Relaxed structures: P63/mmc Be(0001) on Fm-3m TaN(100)

15 cells of Be(0001) on 7 of TaN(100), with [1-210] along [01-3]; the film is strained by +2.7% and −1.2% in the plane and +0.1% along its normal. The learned potential PET-MAD placed the film on the substrate, for up to three pairs of terminations. DFT then relaxed up to 6 Å on each side of the interface, with the rest of the substrate held and the rest of the film rigid, and the same atoms of each slab alone.

The interface (90 Be, 42 N and 42 Ta atoms), relaxed in r2SCAN+rVV10:
174
Lattice="3.1032 6.2063 0 -9.3095 3.1032 0 0 0 35.84" pbc="T T F"
N -6.484 3.003 6.5
N -3.381 3.003 6.5
N -0.277 3.003 6.5
N -6.484 6.106 6.5
N -3.381 6.106 6.5
N -0.277 6.106 6.5
N 2.826 6.106 6.5
Ta -1.831 1.448 6.862
Ta -8.037 4.551 6.862
Ta -4.934 4.551 6.862
Ta -1.831 4.551 6.862
Ta 1.272 4.551 6.862
Ta -4.934 7.654 6.862
Ta -1.831 7.654 6.862
Ta -6.444 3.025 8.787
Ta -3.341 3.025 8.787
Ta -0.238 3.025 8.787
Ta -6.444 6.128 8.787
Ta -3.341 6.128 8.787
Ta -0.238 6.128 8.787
Ta 2.865 6.128 8.787
N -1.789 1.476 9.038
N -7.995 4.58 9.038
N -4.892 4.58 9.038
N -1.789 4.58 9.038
N 1.314 4.58 9.038
N -4.892 7.683 9.038
N -1.789 7.683 9.038
N -6.507 3.011 11.042
N -3.404 3.011 11.042
N -0.301 3.011 11.042
N -6.507 6.114 11.042
N -3.404 6.114 11.042
N -0.301 6.114 11.042
N 2.802 6.114 11.042
Ta -1.844 1.462 11.253
Ta -8.05 4.565 11.253
Ta -4.947 4.565 11.253
Ta -1.844 4.565 11.253
Ta 1.259 4.565 11.253
Ta -4.947 7.668 11.253
Ta -1.844 7.668 11.253
Ta -0.075 3.041 13.227
Ta -6.508 6.103 13.208
Ta -6.699 2.957 13.263
Ta -3.353 3.005 13.344
N -1.605 4.554 13.336
Ta -3.399 5.905 13.341
Ta 2.92 6.075 13.28
Ta -0.263 6.333 13.323
N -2.036 7.679 13.332
N -1.625 1.519 13.354
N -5.102 4.442 13.363
N 1.263 4.72 13.458
N -4.919 7.489 13.508
N -8.028 4.562 13.563
Ta -1.769 7.698 15.439
Ta -1.938 1.423 15.454
N -6.534 3.006 15.517
Ta -4.781 4.536 15.482
Ta -1.896 4.593 15.461
N -6.355 6.011 15.454
N -0.294 3.015 15.555
Ta 1.395 4.426 15.63
N -0.267 6.056 15.584
N -3.4 6.211 15.632
N 2.826 6.161 15.561
N -3.337 2.992 15.707
Ta -7.997 4.707 15.745
Ta -5.054 7.673 15.71
N -1.817 7.719 17.545
N -1.85 1.469 17.573
N -4.913 4.536 17.557
N -1.832 4.569 17.577
N 1.167 4.637 17.644
Ta -6.562 6.134 17.722
N -8.109 4.494 17.824
N -4.951 7.751 17.807
Ta -3.246 6.112 17.931
Ta -3.423 3.026 18.122
Ta -0.452 3.058 18.1
Ta -0.279 6.18 18.071
Ta -6.373 3.034 18.27
Ta 2.676 6.111 18.319
Be -8.103 4.849 19.628
Be -4.905 7.364 19.56
Be -5.939 5.108 20.225
Be -3.416 1.442 20.303
Be -1 1.621 20.319
Be -4.714 3.244 20.322
Be -2.267 3.434 20.317
Be -3.645 5.305 20.285
Be -1.374 5.596 20.292
Be 0.973 5.833 20.336
Be -7.072 7.075 20.266
Be -2.699 7.414 20.264
Be -0.002 3.72 20.42
Be -6.953 3.117 20.555
Be -6.064 9.085 20.585
Be -4.65 1.953 22.123
Be -2.297 2.154 22.137
Be -3.572 4.008 22.139
Be -1.3 4.249 22.143
Be 1.041 4.469 22.127
Be -7.097 5.691 22.105
Be -4.835 5.905 22.098
Be -2.568 6.118 22.133
Be -0.04 2.376 22.213
Be -5.844 3.851 22.219
Be -0.26 6.313 22.159
Be 2.04 6.532 22.234
Be -6.025 7.746 22.224
Be -3.816 7.962 22.208
Be -8.117 3.634 22.26
Be -3.417 1.432 23.97
Be -1.141 1.636 23.994
Be -6.922 3.072 24.032
Be -4.654 3.288 23.989
Be -2.376 3.493 23.976
Be -0.108 3.713 23.995
Be -8.161 4.949 23.974
Be -5.89 5.156 23.985
Be -3.625 5.347 23.977
Be -1.359 5.567 23.974
Be 0.925 5.771 23.992
Be -7.142 7.013 23.99
Be -4.862 7.207 23.964
Be -2.582 7.423 23.982
Be -6.104 9.076 24.038
Be -4.606 1.968 25.815
Be -2.331 2.175 25.815
Be -0.055 2.382 25.815
Be -8.123 3.623 25.815
Be -5.848 3.83 25.815
Be -3.572 4.037 25.815
Be -1.296 4.244 25.815
Be 0.98 4.451 25.815
Be -7.089 5.692 25.815
Be -4.813 5.899 25.815
Be -2.537 6.106 25.815
Be -0.262 6.313 25.815
Be 2.014 6.52 25.815
Be -6.054 7.761 25.815
Be -3.779 7.968 25.815
Be -3.406 1.423 27.6
Be -1.131 1.63 27.6
Be -6.923 3.078 27.6
Be -4.648 3.285 27.6
Be -2.372 3.492 27.6
Be -0.096 3.699 27.6
Be -8.165 4.94 27.6
Be -5.889 5.147 27.6
Be -3.613 5.354 27.6
Be -1.338 5.561 27.6
Be 0.938 5.767 27.6
Be -7.13 7.009 27.6
Be -4.854 7.215 27.6
Be -2.579 7.422 27.6
Be -6.096 9.077 27.6
Be -4.605 1.968 29.427
Be -2.329 2.175 29.427
Be -0.053 2.382 29.427
Be -8.122 3.623 29.427
Be -5.846 3.83 29.427
Be -3.57 4.037 29.427
Be -1.295 4.244 29.427
Be 0.981 4.451 29.427
Be -7.087 5.692 29.427
Be -4.812 5.899 29.427
Be -2.536 6.106 29.427
Be -0.26 6.313 29.427
Be 2.015 6.52 29.427
Be -6.053 7.761 29.427
Be -3.777 7.968 29.427

The slab of Fm-3m TaN(100) alone (42 N and 42 Ta atoms), relaxed in r2SCAN+rVV10:
84
Lattice="3.1032 6.2063 0 -9.3095 3.1032 0 0 0 25.6" pbc="T T F"
N -6.484 3.003 7.027
N -3.381 3.003 7.027
N -0.277 3.003 7.027
N -6.484 6.106 7.027
N -3.381 6.106 7.027
N -0.277 6.106 7.027
N 2.826 6.106 7.027
Ta -1.831 1.448 7.388
Ta -8.037 4.551 7.388
Ta -4.934 4.551 7.388
Ta -1.831 4.551 7.388
Ta 1.272 4.551 7.388
Ta -4.934 7.654 7.388
Ta -1.831 7.654 7.388
Ta -6.444 3.025 9.313
Ta -3.341 3.025 9.313
Ta -0.238 3.025 9.313
Ta -6.444 6.128 9.313
Ta -3.341 6.128 9.313
Ta -0.238 6.128 9.313
Ta 2.865 6.128 9.313
N -1.789 1.476 9.564
N -7.995 4.58 9.564
N -4.892 4.58 9.564
N -1.789 4.58 9.564
N 1.314 4.58 9.564
N -4.892 7.683 9.564
N -1.789 7.683 9.564
N -6.507 3.011 11.568
N -3.404 3.011 11.568
N -0.301 3.011 11.568
N -6.507 6.114 11.568
N -3.404 6.114 11.568
N -0.301 6.114 11.568
N 2.802 6.114 11.568
Ta -1.844 1.462 11.779
Ta -8.05 4.565 11.779
Ta -4.947 4.565 11.779
Ta -1.844 4.565 11.779
Ta 1.259 4.565 11.779
Ta -4.947 7.668 11.779
Ta -1.844 7.668 11.779
Ta -6.165 3.152 13.748
Ta 0.042 3.151 13.75
Ta 0.038 6.256 13.75
Ta -9.269 3.149 13.752
Ta -3.063 3.152 13.752
Ta -6.167 6.255 13.751
Ta -3.062 6.253 13.751
N -4.626 1.599 14.064
N -1.522 1.597 14.063
N -7.728 4.7 14.063
N -4.627 4.702 14.064
N -1.52 4.698 14.064
N 1.58 4.703 14.064
N -4.623 7.802 14.065
N -6.255 3.106 16.025
N -3.153 3.107 16.03
N -0.047 3.1 16.025
N -6.258 6.214 16.027
N -3.149 6.202 16.027
N -0.051 6.214 16.025
N 3.056 6.205 16.03
Ta -1.606 1.553 16.272
Ta -7.809 4.655 16.272
Ta -4.714 4.659 16.273
Ta -1.598 4.653 16.272
Ta 1.488 4.66 16.272
Ta -4.704 7.757 16.273
Ta -1.612 7.76 16.272
Ta 0 0.02 18.192
Ta -6.208 3.121 18.191
Ta -3.101 3.12 18.192
Ta -0.002 3.12 18.19
Ta -6.205 6.223 18.191
Ta -3.105 6.225 18.191
Ta 0 6.225 18.191
N -4.661 1.569 18.595
N -1.559 1.569 18.6
N -7.767 4.674 18.597
N -4.66 4.67 18.598
N -1.561 4.676 18.598
N 1.546 4.67 18.594
N -4.665 7.777 18.6

The strained slab of P63/mmc Be(0001) alone (90 Be atoms), relaxed in r2SCAN+rVV10:
90
Lattice="3.1032 6.2063 0 -9.3095 3.1032 0 0 0 22.4" pbc="T T F"
Be -3.351 1.376 6.612
Be -1.076 1.583 6.612
Be -6.868 3.031 6.612
Be -4.593 3.238 6.612
Be -2.317 3.445 6.612
Be -0.041 3.652 6.612
Be -8.11 4.893 6.612
Be -5.834 5.1 6.612
Be -3.558 5.307 6.612
Be -1.283 5.514 6.612
Be 0.993 5.721 6.612
Be -7.075 6.962 6.612
Be -4.8 7.169 6.612
Be -2.524 7.376 6.612
Be -6.041 9.031 6.612
Be -4.539 1.91 8.443
Be -2.263 2.117 8.443
Be 0.013 2.324 8.443
Be -8.056 3.565 8.443
Be -5.78 3.772 8.443
Be -3.504 3.979 8.443
Be -1.229 4.186 8.443
Be 1.047 4.392 8.443
Be -7.021 5.634 8.443
Be -4.746 5.841 8.443
Be -2.47 6.047 8.443
Be -0.194 6.254 8.443
Be 2.081 6.461 8.443
Be -5.987 7.702 8.443
Be -3.711 7.909 8.443
Be -3.35 1.373 10.266
Be -1.074 1.579 10.266
Be -6.867 3.028 10.266
Be -4.591 3.235 10.266
Be -2.315 3.441 10.266
Be -0.039 3.648 10.266
Be -8.108 4.889 10.266
Be -5.832 5.096 10.266
Be -3.556 5.303 10.266
Be -1.281 5.51 10.266
Be 0.995 5.717 10.266
Be -7.073 6.958 10.266
Be -4.798 7.165 10.266
Be -2.522 7.372 10.266
Be -6.039 9.027 10.266
Be -4.543 1.912 12.088
Be -2.267 2.119 12.088
Be 0.008 2.325 12.088
Be -8.06 3.567 12.088
Be -5.784 3.773 12.088
Be -3.509 3.98 12.088
Be -1.233 4.187 12.088
Be 1.043 4.394 12.088
Be -7.025 5.635 12.088
Be -4.75 5.842 12.088
Be -2.474 6.049 12.088
Be -0.199 6.256 12.088
Be 2.077 6.463 12.088
Be -5.991 7.704 12.088
Be -3.715 7.911 12.088
Be -3.343 1.366 13.873
Be -1.067 1.573 13.873
Be -6.86 3.021 13.873
Be -4.584 3.228 13.873
Be -2.309 3.435 13.873
Be -0.033 3.642 13.873
Be -8.101 4.883 13.873
Be -5.826 5.09 13.873
Be -3.55 5.297 13.873
Be -1.274 5.504 13.873
Be 1.001 5.711 13.873
Be -7.067 6.952 13.873
Be -4.791 7.159 13.873
Be -2.516 7.366 13.873
Be -6.032 9.021 13.873
Be -4.542 1.912 15.7
Be -2.266 2.119 15.7
Be 0.01 2.325 15.7
Be -8.058 3.567 15.7
Be -5.783 3.774 15.7
Be -3.507 3.98 15.7
Be -1.231 4.187 15.7
Be 1.044 4.394 15.7
Be -7.024 5.636 15.7
Be -4.748 5.842 15.7
Be -2.473 6.049 15.7
Be -0.197 6.256 15.7
Be 2.079 6.463 15.7
Be -5.99 7.704 15.7
Be -3.714 7.911 15.7
